Relaxed surfaces of Al2GeSe (I-42d)

Miller indices refer to the conventional cell with roughly a = 5.8 Å, c = 11.7 Å. A slab's termination, or an adsorbate's site, needn't be the most stable one. Unless it was free, the lattice is the bulk crystal's, which may come from another functional.

A (110) slab (12 Al, 6 Ge and 6 Se atoms), relaxed in r2SCAN:
24
Lattice="7.063 0 0 -2.425 6.6336 0 0 0 24.1865" pbc="T T F"
Ge 2.506 3.291 6.575
Se 7.011 0.006 7.037
Al 0.465 2.352 7.511
Al 2.393 5.533 7.562
Al 3.343 2.502 8.772
Se 5.792 3.347 9.006
Ge 3.41 0.088 9.119
Al -1.296 5.896 9.107
Se 2.242 3.387 11.004
Ge 6.98 0.017 11.086
Al 2.222 5.95 11.081
Al -0.125 2.46 11.155
Al -1.338 5.777 13.031
Al 3.435 2.633 13.106
Ge 5.768 3.334 13.1
Se 3.455 0.07 13.182
Al -0.083 2.579 15.079
Ge 2.198 3.405 15.068
Se 7.005 0.03 15.18
Al 2.13 5.819 15.415
Al 3.606 2.217 16.625
Al -0.747 5.668 16.675
Se 5.799 3.323 17.15
Ge 1.294 6.608 17.611

A (102) slab (24 Al, 12 Ge and 12 Se atoms), relaxed in r2SCAN:
48
Lattice="5.7235 0 0 0 16.2806 0 0 0 24.2443" pbc="T T F"
Ge 3.007 10.167 6.534
Ge 3.079 6.096 6.601
Se 2.844 14.308 7.029
Se 2.857 2.066 7.066
Al 1.895 8.159 7.384
Al 1.719 12.005 7.482
Al 1.844 4.301 7.613
Al 1.7 0.021 7.71
Al 4.167 10.19 8.701
Al 3.98 6.149 8.914
Se 5.647 8.124 9.049
Ge 5.591 12.161 9.01
Al 4.323 14.224 9.012
Ge 5.546 0.034 9.165
Al 4.203 2.054 9.199
Se 5.633 4.112 9.16
Se 2.776 10.171 11.001
Al 1.227 12.174 11.049
Al 1.345 0.112 11.103
Ge 2.79 6.141 11.052
Se 2.764 14.257 11.071
Ge 2.766 2.086 11.162
Al 1.432 4.128 11.239
Al 1.309 8.078 11.186
Al 4.294 10.186 13.006
Al 4.171 6.237 13.058
Ge 5.628 12.228 13.082
Al 4.207 14.202 13.141
Se 5.626 0.057 13.173
Al 4.089 2.141 13.195
Se 5.638 4.143 13.244
Ge 5.652 8.174 13.192
Al 1.342 12.26 15.045
Se 2.771 10.203 15.084
Ge 2.684 14.281 15.08
Al 1.461 0.091 15.233
Ge 2.729 2.153 15.234
Se 2.786 6.191 15.195
Al 1.118 8.165 15.331
Al 1.305 4.124 15.544
Al 4.562 14.294 16.534
Al 4.705 10.014 16.631
Al 4.581 2.31 16.762
Al 4.757 6.156 16.86
Se 5.706 0.006 17.216
Se 5.719 12.249 17.178
Ge 0.218 8.219 17.643
Ge 0.145 4.148 17.71

A (211) slab (20 Al, 10 Ge and 10 Se atoms), relaxed in r2SCAN with the first 14 atoms held:
40
Lattice="7.063 0 0 0.1059 10.742 0 0 0 26.0121" pbc="T T F"
Al 4.781 10.07 10.975
Ge 5.956 5.382 11.334
Al 3.654 6.122 11.554
Ge 4.744 1.548 11.959
Al 2.441 2.231 12.317
Se 3.637 8.455 12.583
Al 1.249 9.251 12.988
Se 2.425 4.62 13.208
Al 7.1 5.473 13.475
Ge 1.212 0.785 13.833
Al 5.973 1.525 14.054
Ge 0.106 7.692 14.458
Al 4.866 8.376 14.816
Se 5.956 3.858 15.083
Ge 7.019 10.028 6.785
Se 6.219 7.602 7.535
Al 5.023 0.49 7.837
Se 4.87 2.965 8.101
Al 3.988 7.736 8.398
Ge 3.41 9.981 8.912
Al 1.071 10.558 8.99
Al 2.846 3.767 9.111
Ge 2.43 6.124 9.37
Al 0.076 6.859 9.73
Se 1.16 2.233 9.985
Al 5.864 3.112 10.455
Se 7.137 9.157 10.787
Se 4.739 0.027 15.633
Al 3.622 4.674 15.566
Al 2.327 0.812 16.007
Ge 3.663 6.96 16.423
Al 1.352 7.683 16.596
Ge 2.298 3.114 16.932
Al 7.024 3.717 17.55
Se 1.496 9.945 17.598
Al 5.44 7.837 17.859
Al 6.153 10.509 17.905
Se 0.149 6.21 18.273
Al 4.106 2.615 18.422
Ge 6.21 1.972 19.271

A (101) slab (12 Al, 6 Ge and 6 Se atoms), relaxed in r2SCAN with the first 10 atoms held:
24
Lattice="5.7235 0 0 -2.8617 6.4572 0 0 0 28.5765" pbc="T T F"
Al -1.431 4.63 11.355
Se 0 2.652 12.091
Al 4.187 0.721 12.732
Se 2.862 5.247 13.373
Al 1.431 3.269 14.109
Ge 2.862 1.384 14.656
Al -1.326 5.91 15.297
Ge 0 3.979 15.939
Al 4.293 2.094 16.486
Se 0 0.116 17.221
Se 0.174 5.147 6.95
Se 0.034 1.351 8.189
Al -0.998 3.552 8.153
Al 1.415 5.888 8.854
Ge 2.791 3.952 9.553
Al 1.53 1.915 10.061
Ge 2.897 0.032 10.815
Al 1.327 4.666 17.837
Se 2.863 2.669 18.55
Al 1.307 0.746 19.31
Ge -0.128 5.241 19.768
Al -0.975 2.988 20.169
Al 4.392 0.015 20.943
Ge 0.4 1.513 21.551
